Relaxed structures from a DFT study of these cases:
- an O vacancy with added N near the interface of amorphous Al2O3 on bixbyite In2O3(001)
- an O vacancy near the interface of amorphous Al2O3 on bixbyite In2O3(001)

They can include metastable forms and reference structures, such as a clean host or a free molecule. Learned potentials proposed many of the starting structures, and made any amorphous part.

A periodic cell (Al44In48NO137, net moment 1 μB), relaxed in r2SCAN:
230
Lattice="10.1571 0 0 0 10.1571 0 0 0 26.5713" pbc="T T T"
O 6.476 4.023 0.121
O 1.948 4.514 0.251
O 3.868 9.47 0.34
In 2.665 7.765 0.94
In 7.863 2.689 1.11
In 0.073 4.957 1.068
In 7.588 7.751 1.132
In 0.2 9.828 1.055
In 5.277 0.57 1.241
In 2.692 2.788 1.223
In 5.332 5.429 1.248
O 9.301 1.237 2.084
O 1.185 6.434 2.13
O 6.295 9.092 2.125
O 4.186 4.031 2.222
O 3.992 6.788 2.325
O 1.706 9.164 2.401
O 3.646 1.335 2.537
O 8.726 4.132 2.472
O 6.778 6.335 2.515
O 9.06 8.655 2.458
O 6.489 1.737 2.617
O 1.354 3.631 2.668
In 7.811 0.116 3.315
In 2.64 5.242 3.307
In 0.465 7.757 3.641
In 9.961 2.671 3.673
In 5.503 7.756 3.66
In 4.9 2.673 3.756
In 2.646 0.15 3.981
In 7.775 5.22 4.051
O 3.985 8.719 4.748
O 1.331 1.698 4.823
O 6.426 3.675 4.818
O 9.088 6.806 4.793
O 6.774 9.186 4.845
O 8.726 1.265 4.859
O 3.638 4.134 4.898
O 1.712 6.351 4.872
O 6.3 6.433 5.227
O 1.232 9.106 5.199
O 4.079 1.329 5.269
O 9.19 4.026 5.251
In 0.135 0.489 6.215
In 2.666 2.7 6.218
In 7.759 2.69 6.222
In 5.201 4.895 6.233
In 0.139 5.581 6.215
In 2.652 7.772 6.209
In 7.736 7.773 6.203
In 5.209 9.959 6.2
O 6.318 1.355 7.17
O 1.248 4.042 7.197
O 4.079 6.434 7.189
O 9.165 9.112 7.168
O 6.779 4.118 7.548
O 8.711 6.353 7.544
O 3.62 9.201 7.536
O 1.698 1.274 7.574
O 9.096 1.719 7.633
O 1.317 6.813 7.641
O 6.389 8.743 7.615
O 4.004 3.657 7.665
In 7.734 0.157 8.395
In 2.662 5.237 8.427
In 4.841 7.789 8.746
In 0.48 2.695 8.756
In 5.55 2.695 8.766
In 9.927 7.777 8.755
In 2.655 0.158 9.101
In 7.748 5.239 9.084
O 6.394 6.818 9.824
O 6.769 1.271 9.931
O 3.993 1.727 9.919
O 9.096 3.657 9.854
O 1.304 8.751 9.885
O 8.7 9.204 9.929
O 1.694 4.12 9.976
O 3.609 6.378 9.956
O 6.347 4.054 10.293
O 9.171 6.428 10.325
O 4.062 9.145 10.313
O 1.229 1.355 10.351
In 5.171 0.528 11.319
In 2.658 2.673 11.34
In 7.765 2.697 11.264
In 0.122 4.873 11.292
In 5.223 5.596 11.265
In 2.653 7.814 11.296
In 7.703 7.785 11.274
In 0.095 9.987 11.303
O 4.114 4.027 12.159
O 6.26 9.129 12.217
O 1.208 6.424 12.338
O 9.154 1.359 12.362
O 6.4 1.813 12.628
O 8.737 4.101 12.619
O 6.771 6.351 12.59
O 9.069 8.76 12.643
O 1.339 3.642 12.747
O 4.001 6.867 12.671
O 1.657 9.183 12.668
O 3.604 1.298 12.839
In 7.647 0.127 13.433
In 2.709 5.264 13.377
In 0.374 7.736 13.806
In 4.903 2.735 13.853
In 9.968 2.719 13.907
In 5.477 7.742 13.906
In 7.853 5.284 14.12
In 2.548 0.06 14.282
O 3.837 4.274 14.804
O 8.898 6.938 14.845
O 6.93 8.945 14.862
O 4.133 9.035 15.005
O 1.057 1.412 15.07
O 6.697 3.587 15.077
O 5.795 1.24 15.199
O 8.664 1.169 15.174
O 2.147 6.296 15.238
O 9.33 4.149 15.334
O 6.136 6.18 15.261
O 1.075 8.888 15.463
Al 7.236 2.022 15.779
Al 7.92 7.991 15.903
Al 4.773 0.132 16.086
Al 10.119 0.228 16.081
O 3.342 1.171 16.251
Al 6.029 4.762 16.255
Al 3.064 4.94 16.277
O 1.612 3.873 16.399
Al 1.925 2.101 16.726
Al 0.059 4.761 16.712
Al 1.69 7.31 16.665
N 9.157 8.992 16.879
O 4.639 4.096 17.115
O 0.157 6.477 17.209
O 7.463 4.887 17.394
O 7.003 7.6 17.361
O 0.631 1.11 17.531
O 7.301 2.065 17.549
O 2.885 6.131 17.632
O 5.561 9.904 17.591
O 1.494 8.498 18.033
O 9.768 3.928 18.312
Al 8.002 3.478 18.41
Al 7.577 6.332 18.408
Al 9.905 8.088 18.393
O 2.459 2.788 18.464
Al 4.179 3.209 18.556
Al 5.842 8.303 18.588
Al 6.511 0.818 18.713
O 4.144 8.003 19.013
Al 0.756 0.7 19.262
O 5.018 1.822 19.382
Al 1.096 3.581 19.356
Al 3.379 6.231 19.393
O 6.208 6.599 19.425
Al 2.6 8.719 19.377
O 8.902 6.926 19.457
O 6.827 9.408 19.592
O 9.755 9.52 19.624
O 6.933 3.908 19.72
O 4.29 4.571 19.654
O 2.459 0.276 19.763
O 7.724 1.446 20.034
O 0.304 2.183 20.168
O 1.885 4.854 20.281
O 2.093 7.309 20.295
Al 5.941 5.306 20.602
Al 8.241 9.825 20.658
Al 3.931 1.018 20.77
Al 6.486 2.561 20.91
O 4.28 6.259 21.222
Al 8.56 6.769 21.259
Al 3.678 4.245 21.418
O 3.099 2.476 21.512
Al 9.258 2.261 21.554
Al 1.657 6.159 21.642
O 5.537 1.214 21.728
O 7.304 5.666 21.747
O 5.441 3.936 21.785
O 7.894 8.362 21.795
O 3.732 9.49 21.767
O 9.164 0.533 22.017
O 10.047 6.108 22.004
O 7.754 2.94 22.104
Al 3.987 7.717 22.198
O 0.145 3.383 22.5
O 2.5 4.673 22.717
Al 1.825 2.852 22.814
O 1.487 0.969 22.938
O 2.393 7.351 22.86
Al 6.931 4.227 23.084
Al 2.93 10.151 23.196
Al 6.942 8.287 23.339
Al 0.001 0.074 23.397
Al 9.947 4.945 23.402
Al 5.731 1.181 23.473
O 5.217 7.737 23.49
O 0.103 8.569 23.948
O 6.9 10.015 23.975
O 4.108 0.915 24.117
O 6.161 2.724 24.162
O 8.425 4.659 24.172
O 6.115 5.384 24.168
O 7.945 7.365 24.432
Al 1.749 7.704 24.536
O 1.655 3.14 24.596
O 0.844 5.872 24.56
O 2.488 9.352 24.653
O 9.489 1.051 24.779
Al 4.827 6.358 24.887
Al 2.324 4.864 25.132
O 4.106 4.585 25.312
Al 7.483 5.786 25.261
Al 7.922 0.348 25.371
O 3.131 6.812 25.44
Al 9.444 7.764 25.388
Al 0.464 2.248 25.57
Al 5.267 3.269 25.572
Al 3.226 0.472 25.744
O 6.016 6.734 26.285
O 0.872 8.07 26.319
O 8.605 9.141 26.301
O 4.217 2.006 26.427
O 1.589 1.168 26.524
O 6.938 1.168 26.513
O 8.784 6.334 26.54
O 9.583 3.22 26.553

A periodic cell (Al44In48NO137, charge +1), relaxed in r2SCAN:
230
Lattice="10.1571 0 0 0 10.1571 0 0 0 26.5713" pbc="T T T"
O 6.506 4.049 0.12
O 1.983 4.531 0.289
O 3.892 9.49 0.347
In 2.689 7.788 0.956
In 7.889 2.71 1.111
In 0.094 4.975 1.079
In 7.61 7.769 1.139
In 0.222 9.848 1.066
In 5.303 0.588 1.245
In 2.715 2.794 1.243
In 5.352 5.446 1.251
O 9.32 1.257 2.091
O 1.203 6.452 2.14
O 6.316 9.11 2.132
O 4.211 4.046 2.231
O 4.013 6.804 2.336
O 1.725 9.181 2.413
O 3.67 1.345 2.547
O 8.748 4.15 2.476
O 6.797 6.353 2.521
O 9.079 8.674 2.465
O 6.512 1.756 2.62
O 1.376 3.641 2.686
In 7.827 0.133 3.319
In 2.658 5.257 3.311
In 0.478 7.77 3.647
In 9.976 2.686 3.68
In 5.519 7.773 3.664
In 4.919 2.686 3.761
In 2.662 0.165 3.989
In 7.788 5.234 4.053
O 1.342 1.707 4.835
O 6.439 3.69 4.825
O 9.101 6.821 4.804
O 4 8.732 4.762
O 8.739 1.278 4.866
O 3.651 4.147 4.905
O 1.725 6.362 4.885
O 6.788 9.203 4.856
O 6.311 6.448 5.235
O 1.243 9.117 5.209
O 4.092 1.344 5.281
O 9.199 4.039 5.26
In 0.142 0.497 6.215
In 2.675 2.714 6.217
In 7.767 2.701 6.22
In 5.209 4.91 6.23
In 0.147 5.597 6.217
In 2.66 7.785 6.212
In 7.745 7.785 6.205
In 5.218 9.969 6.203
O 6.328 1.364 7.18
O 1.254 4.056 7.201
O 4.087 6.447 7.199
O 9.177 9.121 7.186
O 1.701 1.285 7.587
O 9.097 1.726 7.638
O 6.781 4.127 7.553
O 8.718 6.366 7.559
O 6.395 8.751 7.627
O 3.624 9.211 7.555
O 4.006 3.672 7.672
O 1.323 6.834 7.66
In 7.741 0.162 8.392
In 2.667 5.253 8.419
In 0.48 2.702 8.742
In 4.842 7.801 8.747
In 5.552 2.704 8.753
In 9.928 7.786 8.768
In 2.649 0.163 9.106
In 7.743 5.251 9.08
O 9.096 3.663 9.849
O 6.389 6.83 9.845
O 6.769 1.272 9.938
O 3.998 1.732 9.917
O 1.299 8.758 9.944
O 8.693 9.212 9.948
O 1.694 4.13 9.969
O 3.606 6.391 9.967
O 6.343 4.062 10.298
O 9.157 6.439 10.345
O 4.054 9.154 10.335
O 1.221 1.358 10.371
In 7.76 2.699 11.243
In 5.182 0.534 11.302
In 2.658 2.697 11.304
In 0.121 4.878 11.265
In 5.211 5.608 11.257
In 2.664 7.822 11.317
In 7.688 7.787 11.287
In 0.082 9.99 11.317
O 4.104 4.045 12.156
O 6.244 9.132 12.245
O 1.222 6.413 12.315
O 9.141 1.354 12.386
O 6.401 1.824 12.637
O 8.731 4.101 12.594
O 6.727 6.348 12.63
O 1.345 3.647 12.743
O 3.993 6.877 12.702
O 9.053 8.764 12.658
O 3.597 1.327 12.811
O 1.631 9.156 12.789
In 7.626 0.134 13.437
In 2.705 5.272 13.386
In 4.888 2.771 13.813
In 0.344 7.671 13.766
In 9.964 2.74 13.854
In 5.475 7.751 13.936
In 7.801 5.226 14.098
In 2.584 0.15 14.246
O 3.826 4.274 14.807
O 8.893 6.828 14.755
O 6.964 8.95 14.895
O 0.985 1.332 15.045
O 4.089 9.045 14.993
O 6.613 3.651 15.081
O 5.709 1.27 15.2
O 8.549 1.257 15.198
O 9.273 4.061 15.332
O 2.141 6.271 15.274
O 6.176 6.292 15.411
O 0.736 8.58 15.691
Al 7.119 2.088 15.785
Al 8.024 7.936 15.818
Al 4.745 0.114 16.097
Al 9.922 0.515 16.104
O 3.274 1.114 16.261
Al 6.026 4.818 16.321
Al 3.043 4.892 16.285
O 1.576 3.822 16.361
N 9.572 8.898 16.469
Al 10.15 4.668 16.712
Al 1.923 2.098 16.788
Al 1.622 7.146 16.765
O 4.631 4.092 17.13
O 0.049 6.37 17.227
O 7.5 4.876 17.404
O 7.234 2.067 17.543
O 7.419 7.776 17.472
O 0.557 1.181 17.556
O 5.596 9.854 17.556
O 2.816 6.028 17.679
O 1.469 8.387 18.088
O 9.746 3.863 18.324
Al 9.854 8.111 18.334
Al 7.979 3.433 18.441
Al 7.731 6.323 18.408
O 2.447 2.799 18.465
Al 4.172 3.21 18.581
Al 5.898 8.275 18.585
Al 6.455 0.812 18.725
O 4.163 7.965 18.937
Al 0.728 0.711 19.287
O 4.961 1.778 19.347
O 6.258 6.567 19.293
Al 1.087 3.601 19.377
Al 3.351 6.193 19.426
Al 2.631 8.698 19.367
O 8.992 6.932 19.515
O 9.648 9.568 19.489
O 2.429 0.257 19.741
O 6.904 3.906 19.718
O 4.285 4.556 19.687
O 6.745 9.425 19.652
O 7.699 1.462 19.991
O 0.325 2.196 20.204
O 1.855 4.91 20.248
O 2.186 7.335 20.372
Al 5.975 5.343 20.58
Al 8.207 9.852 20.653
Al 3.946 1.012 20.777
Al 6.534 2.58 20.938
O 4.378 6.286 21.204
Al 8.619 6.797 21.298
O 3.132 2.481 21.516
Al 3.76 4.229 21.459
Al 9.33 2.284 21.617
O 5.565 1.242 21.726
O 7.342 5.692 21.712
Al 1.689 6.16 21.677
O 5.5 3.955 21.802
O 7.92 8.387 21.799
O 3.749 9.515 21.757
O 9.203 0.536 21.986
O 7.811 2.962 22.105
O 10.087 6.127 22.054
Al 4.014 7.73 22.185
O 0.196 3.408 22.543
O 2.547 4.684 22.685
Al 1.876 2.869 22.838
O 1.511 0.984 22.938
O 2.446 7.346 22.893
Al 6.964 4.255 23.09
Al 2.954 0.005 23.203
Al 6.962 8.314 23.346
Al 0.026 0.079 23.395
Al 9.984 4.965 23.445
Al 5.752 1.204 23.478
O 5.238 7.774 23.49
O 0.136 8.578 23.949
O 6.931 10.046 23.971
O 4.129 0.938 24.114
O 6.188 2.75 24.159
O 8.447 4.685 24.179
O 6.143 5.423 24.155
O 7.972 7.392 24.434
O 1.712 3.159 24.617
O 0.896 5.873 24.585
Al 1.785 7.718 24.56
O 2.515 9.37 24.661
O 9.516 1.075 24.763
Al 4.854 6.388 24.891
Al 2.364 4.886 25.185
O 4.144 4.608 25.316
Al 7.502 5.814 25.27
Al 7.949 0.378 25.372
Al 9.466 7.795 25.398
O 3.163 6.831 25.473
Al 0.498 2.264 25.573
Al 5.297 3.283 25.581
Al 3.25 0.492 25.752
O 6.045 6.754 26.289
O 0.897 8.09 26.324
O 8.63 9.172 26.305
O 4.24 2.025 26.431
O 1.611 1.181 26.532
O 6.959 1.198 26.509
O 8.811 6.36 26.543
O 9.614 3.24 26.55

A periodic cell (Al44In48NO137, charge +1), relaxed in r2SCAN:
230
Lattice="10.1571 0 0 0 10.1571 0 0 0 26.5713" pbc="T T T"
O 6.551 4.092 0.098
O 2.014 4.55 0.33
O 3.914 9.514 0.336
In 2.706 7.818 0.96
In 7.915 2.736 1.11
In 0.109 4.995 1.095
In 7.623 7.777 1.146
In 0.237 9.871 1.07
In 5.325 0.606 1.24
In 5.357 5.455 1.24
In 2.74 2.795 1.258
O 9.33 1.271 2.087
O 1.214 6.466 2.146
O 6.322 9.116 2.131
O 4.236 4.05 2.241
O 4.018 6.808 2.329
O 1.731 9.188 2.415
O 8.761 4.158 2.483
O 6.803 6.354 2.52
O 9.088 8.685 2.474
O 3.684 1.339 2.553
O 6.527 1.766 2.622
O 1.388 3.638 2.699
In 7.825 0.132 3.319
In 2.668 5.255 3.311
In 9.982 2.679 3.686
In 0.472 7.762 3.653
In 5.519 7.767 3.66
In 4.921 2.672 3.769
In 2.667 0.15 3.995
In 7.774 5.217 4.056
O 1.334 1.679 4.833
O 6.434 3.67 4.836
O 9.092 6.798 4.803
O 3.99 8.704 4.766
O 8.736 1.26 4.866
O 3.642 4.124 4.91
O 1.715 6.337 4.886
O 6.781 9.186 4.857
O 6.291 6.423 5.232
O 1.24 9.092 5.213
O 4.087 1.319 5.286
O 9.183 4.012 5.263
In 0.125 0.461 6.213
In 2.659 2.683 6.215
In 7.754 2.667 6.226
In 5.193 4.883 6.237
In 0.133 5.563 6.213
In 2.647 7.75 6.218
In 7.725 7.752 6.201
In 5.201 9.931 6.209
O 6.311 1.322 7.181
O 1.229 4.013 7.202
O 4.065 6.407 7.212
O 9.154 9.08 7.179
O 1.684 1.245 7.581
O 9.074 1.675 7.639
O 6.749 4.079 7.56
O 8.681 6.316 7.555
O 6.371 8.7 7.634
O 3.607 9.171 7.559
O 3.981 3.63 7.675
O 1.298 6.785 7.657
In 7.715 0.113 8.395
In 2.635 5.199 8.422
In 0.458 2.648 8.743
In 5.513 2.647 8.753
In 9.882 7.726 8.755
In 4.817 7.758 8.764
In 2.615 0.113 9.103
In 7.706 5.192 9.082
O 9.054 3.596 9.833
O 6.716 1.204 9.938
O 3.953 1.686 9.931
O 6.342 6.758 9.874
O 1.253 8.699 9.899
O 8.648 9.139 9.945
O 1.668 4.062 9.982
O 3.568 6.328 9.969
O 6.3 3.997 10.305
O 9.109 6.366 10.344
O 4.003 9.1 10.343
O 1.181 1.29 10.366
In 7.716 2.612 11.227
In 5.113 0.501 11.325
In 2.607 2.607 11.342
In 0.081 4.797 11.255
In 5.147 5.516 11.263
In 7.657 7.706 11.293
In 2.583 7.755 11.284
In 0.048 9.901 11.304
O 4.042 3.97 12.193
O 6.199 9.077 12.193
O 1.143 6.35 12.302
O 9.104 1.265 12.351
O 8.722 3.974 12.561
O 6.349 1.776 12.655
O 6.636 6.27 12.687
O 3.89 6.805 12.685
O 9.008 8.675 12.659
O 1.594 9.097 12.728
O 1.286 3.554 12.764
O 3.526 1.25 12.886
In 7.6 0.071 13.416
In 2.594 5.205 13.384
In 0.324 7.631 13.814
In 5.323 7.791 13.795
In 9.963 2.542 13.877
In 4.804 2.713 13.879
In 7.798 5.06 14.022
In 2.45 0.001 14.333
O 8.809 6.729 14.714
O 3.782 4.35 14.826
O 6.844 8.876 14.805
O 4.067 9.014 15.005
O 6.544 3.651 15.088
O 8.547 1.024 15.187
O 0.938 1.25 15.151
O 5.718 1.254 15.231
O 1.822 6.21 15.25
O 9.164 3.848 15.315
O 6.176 6.368 15.573
Al 7.542 7.542 15.586
O 0.77 8.742 15.576
Al 7.194 2.046 15.744
Al 4.743 0.087 16.111
Al 9.876 0.036 16.202
O 3.271 1.075 16.312
O 1.506 3.731 16.347
Al 2.908 4.886 16.283
Al 6.015 4.804 16.389
Al 10.064 4.539 16.647
Al 1.312 7.177 16.738
Al 1.809 1.96 16.753
O 4.569 4.124 17.147
O 9.932 6.241 17.199
O 7.769 7.963 17.289
O 7.563 4.882 17.351
O 7.22 2.087 17.5
N 8.777 9.147 17.46
O 0.543 0.951 17.618
O 2.619 6.046 17.625
O 5.635 9.781 17.556
O 1.36 8.375 18.132
Al 8.157 6.382 18.209
O 9.718 3.791 18.301
Al 7.952 3.429 18.414
O 2.373 2.747 18.468
Al 4.118 3.167 18.562
Al 6.558 0.777 18.667
Al 5.888 8.281 18.666
Al 9.865 8.447 18.779
O 4.157 7.899 18.857
O 6.503 6.611 19.049
O 4.997 1.772 19.317
Al 1.056 3.651 19.342
Al 2.663 8.699 19.309
Al 0.864 0.828 19.395
Al 3.218 6.149 19.358
O 9.08 7.072 19.602
O 2.55 0.257 19.725
O 6.864 3.942 19.655
O 4.196 4.556 19.66
O 6.779 9.43 19.701
O 7.729 1.5 19.956
O 9.877 9.726 19.97
O 1.746 5.026 20.142
O 0.383 2.289 20.291
Al 6.055 5.45 20.449
O 2.236 7.384 20.387
Al 4.04 1.009 20.767
Al 8.201 9.975 20.785
Al 6.574 2.634 20.899
O 4.523 6.378 21.111
Al 3.857 4.216 21.444
Al 8.644 6.888 21.352
O 3.208 2.478 21.527
O 5.652 1.275 21.72
Al 9.38 2.376 21.693
O 7.359 5.774 21.657
Al 1.698 6.191 21.662
O 5.563 4.012 21.759
O 3.822 9.544 21.769
O 7.936 8.467 21.869
O 7.858 3.096 22.033
O 10.107 6.183 22.09
O 9.106 0.683 22.154
Al 4.063 7.744 22.155
O 0.245 3.465 22.628
O 2.587 4.715 22.565
Al 1.934 2.909 22.836
O 1.529 1.016 22.921
O 2.498 7.353 22.887
Al 6.981 4.341 23.04
Al 2.985 0.039 23.186
Al 0.047 0.127 23.43
Al 6.963 8.36 23.396
Al 5.783 1.244 23.48
Al 10.008 5.021 23.475
O 5.244 7.81 23.512
O 0.159 8.608 23.953
O 6.933 10.083 24.019
O 4.152 0.982 24.103
O 6.217 2.8 24.133
O 6.158 5.473 24.138
O 8.456 4.74 24.166
O 7.987 7.425 24.457
Al 1.818 7.749 24.55
O 1.802 3.193 24.627
O 0.951 5.893 24.597
O 2.538 9.406 24.646
O 9.568 1.1 24.828
Al 4.877 6.438 24.887
Al 2.404 4.926 25.244
O 4.181 4.649 25.333
Al 7.51 5.833 25.281
Al 7.98 0.414 25.394
Al 9.485 7.831 25.41
O 3.183 6.861 25.489
Al 0.557 2.31 25.582
Al 5.335 3.313 25.569
Al 3.281 0.524 25.742
O 6.063 6.78 26.294
O 0.919 8.125 26.326
O 8.645 9.198 26.324
O 4.279 2.055 26.431
O 1.655 1.216 26.542
O 6.98 1.242 26.514
O 9.65 3.281 26.545
O 8.835 6.382 26.548

A periodic cell (Al44In48NO137, charge +2, net moment 1 μB), relaxed in r2SCAN:
230
Lattice="10.1571 0 0 0 10.1571 0 0 0 26.5713" pbc="T T T"
O 6.528 4.076 0.082
O 1.977 4.517 0.31
O 3.891 9.477 0.339
In 2.684 7.784 0.963
In 7.889 2.714 1.107
In 0.091 4.975 1.087
In 7.61 7.763 1.147
In 0.217 9.837 1.066
In 5.302 0.578 1.242
In 2.718 2.782 1.252
In 5.354 5.442 1.257
O 9.322 1.254 2.076
O 1.21 6.449 2.138
O 6.319 9.107 2.133
O 4.224 4.032 2.223
O 4.016 6.798 2.339
O 1.73 9.179 2.409
O 3.681 1.337 2.545
O 8.754 4.142 2.475
O 6.803 6.343 2.522
O 9.085 8.668 2.465
O 6.521 1.754 2.609
O 1.387 3.636 2.696
In 7.836 0.132 3.312
In 2.67 5.251 3.308
In 0.493 7.769 3.646
In 9.989 2.675 3.675
In 5.532 7.764 3.665
In 4.938 2.68 3.755
In 2.681 0.155 3.985
In 7.807 5.229 4.052
O 1.364 1.699 4.828
O 6.462 3.68 4.824
O 9.124 6.811 4.799
O 4.021 8.729 4.759
O 8.758 1.269 4.86
O 3.677 4.145 4.898
O 1.747 6.359 4.881
O 6.81 9.197 4.852
O 6.339 6.443 5.235
O 1.269 9.108 5.206
O 4.12 1.339 5.274
O 9.222 4.033 5.256
In 0.17 0.49 6.203
In 2.704 2.708 6.201
In 7.796 2.695 6.214
In 5.239 4.901 6.22
In 0.178 5.587 6.207
In 2.69 7.78 6.203
In 7.777 7.781 6.194
In 5.248 9.967 6.194
O 6.358 1.358 7.184
O 1.29 4.052 7.189
O 4.124 6.442 7.19
O 9.21 9.115 7.175
O 3.666 9.202 7.548
O 1.741 1.277 7.575
O 9.131 1.719 7.63
O 6.815 4.124 7.554
O 8.757 6.365 7.556
O 6.437 8.746 7.622
O 4.042 3.662 7.664
O 1.364 6.823 7.657
In 7.777 0.159 8.378
In 2.714 5.248 8.4
In 0.525 2.694 8.716
In 5.593 2.705 8.745
In 4.893 7.791 8.726
In 9.973 7.788 8.748
In 2.706 0.168 9.087
In 7.788 5.246 9.068
O 9.145 3.658 9.829
O 6.815 1.267 9.944
O 4.052 1.732 9.925
O 1.755 4.116 9.946
O 6.439 6.829 9.856
O 1.356 8.762 9.919
O 8.738 9.213 9.932
O 3.672 6.38 9.958
O 6.394 4.061 10.303
O 9.204 6.443 10.345
O 4.129 9.162 10.319
O 1.276 1.367 10.36
In 7.808 2.691 11.225
In 0.19 4.874 11.207
In 5.236 0.539 11.307
In 2.714 2.698 11.292
In 5.268 5.608 11.257
In 2.75 7.832 11.276
In 7.732 7.791 11.266
In 0.135 9.997 11.271
O 4.161 4.045 12.162
O 1.335 6.391 12.226
O 6.304 9.138 12.263
O 9.206 1.352 12.374
O 8.807 4.1 12.553
O 9.101 8.765 12.618
O 6.458 1.829 12.663
O 1.428 3.678 12.731
O 6.774 6.345 12.676
O 4.069 6.902 12.706
O 1.69 9.157 12.744
O 3.635 1.33 12.835
In 7.704 0.14 13.428
In 2.787 5.294 13.379
In 0.405 7.626 13.605
In 4.92 2.785 13.806
In 10.041 2.77 13.79
In 5.564 7.785 13.93
In 7.889 5.185 14.069
In 2.616 0.116 14.246
O 9.047 6.753 14.678
O 3.971 4.383 14.82
O 7.09 8.958 14.917
O 1.054 1.408 15.03
O 4.165 9.042 14.982
O 6.631 3.722 15.083
O 8.528 1.344 15.162
O 5.694 1.315 15.259
O 9.316 4.012 15.327
O 2.186 6.253 15.281
O 0.899 8.586 15.502
O 6.433 6.452 15.574
Al 8.111 7.809 15.738
Al 7.109 2.15 15.788
N 9.787 9.036 15.832
Al 9.918 0.717 16.028
Al 4.772 0.096 16.117
O 3.272 1.035 16.325
Al 3.084 4.906 16.285
Al 6.066 4.89 16.331
O 1.642 3.803 16.357
Al 0.036 4.614 16.704
Al 1.958 2.078 16.818
Al 1.612 7.099 16.763
O 4.671 4.132 17.147
O 0.094 6.302 17.226
O 7.531 4.883 17.423
O 7.239 2.063 17.546
O 8.146 7.834 17.522
O 0.513 1.18 17.55
O 5.641 9.759 17.565
O 2.818 6.043 17.692
O 1.282 8.399 18.026
O 9.757 3.821 18.31
Al 7.746 6.343 18.398
O 2.453 2.788 18.48
Al 7.976 3.437 18.454
Al 9.756 7.925 18.513
Al 4.183 3.22 18.574
Al 6.452 0.806 18.732
Al 5.661 8.346 18.775
O 3.972 8.027 18.988
O 6.192 6.646 19.118
Al 0.613 0.691 19.293
O 4.926 1.745 19.315
Al 1.073 3.565 19.389
Al 2.419 8.689 19.378
Al 3.225 6.179 19.463
O 9.57 9.506 19.52
O 8.963 6.749 19.644
O 2.304 0.243 19.745
O 6.84 3.914 19.689
O 4.252 4.569 19.687
O 6.644 9.43 19.742
O 7.665 1.451 19.99
O 0.263 2.184 20.21
O 1.848 4.877 20.259
O 1.966 7.299 20.334
Al 5.891 5.363 20.526
Al 8.148 9.837 20.711
Al 3.901 0.99 20.768
Al 6.491 2.592 20.932
O 4.332 6.382 21.116
Al 3.695 4.17 21.437
Al 8.571 6.748 21.398
O 3.076 2.448 21.5
Al 9.293 2.283 21.646
O 5.524 1.25 21.716
O 7.225 5.706 21.689
Al 1.628 6.138 21.716
O 3.698 9.515 21.747
O 5.436 3.964 21.779
O 7.888 8.366 21.829
O 9.155 0.535 22.009
O 7.773 2.992 22.078
O 10.041 6.076 22.121
Al 3.992 7.745 22.209
O 0.168 3.383 22.572
O 2.525 4.669 22.675
O 1.473 0.975 22.944
Al 1.846 2.847 22.86
O 2.416 7.336 22.881
Al 6.903 4.263 23.083
Al 2.918 0.005 23.206
Al 10.153 0.067 23.412
Al 6.928 8.308 23.383
Al 5.719 1.203 23.474
Al 9.959 4.92 23.508
O 5.204 7.781 23.504
O 0.11 8.561 23.948
O 6.902 10.048 23.975
O 4.095 0.942 24.104
O 6.15 2.758 24.136
O 8.394 4.667 24.177
O 6.104 5.433 24.151
O 7.946 7.367 24.44
O 1.698 3.155 24.628
O 0.883 5.851 24.607
Al 1.76 7.711 24.57
O 2.5 9.357 24.658
O 9.498 1.069 24.775
Al 4.828 6.382 24.911
Al 2.356 4.881 25.215
O 4.131 4.602 25.339
Al 7.461 5.78 25.298
Al 7.928 0.376 25.379
Al 9.438 7.78 25.405
O 3.137 6.819 25.472
Al 0.49 2.252 25.588
Al 5.29 3.278 25.585
Al 3.24 0.483 25.755
O 6.022 6.755 26.295
O 0.878 8.082 26.322
O 8.605 9.165 26.303
O 4.237 2.016 26.428
O 1.607 1.169 26.532
O 6.939 1.218 26.496
O 9.607 3.249 26.541
O 8.794 6.348 26.547
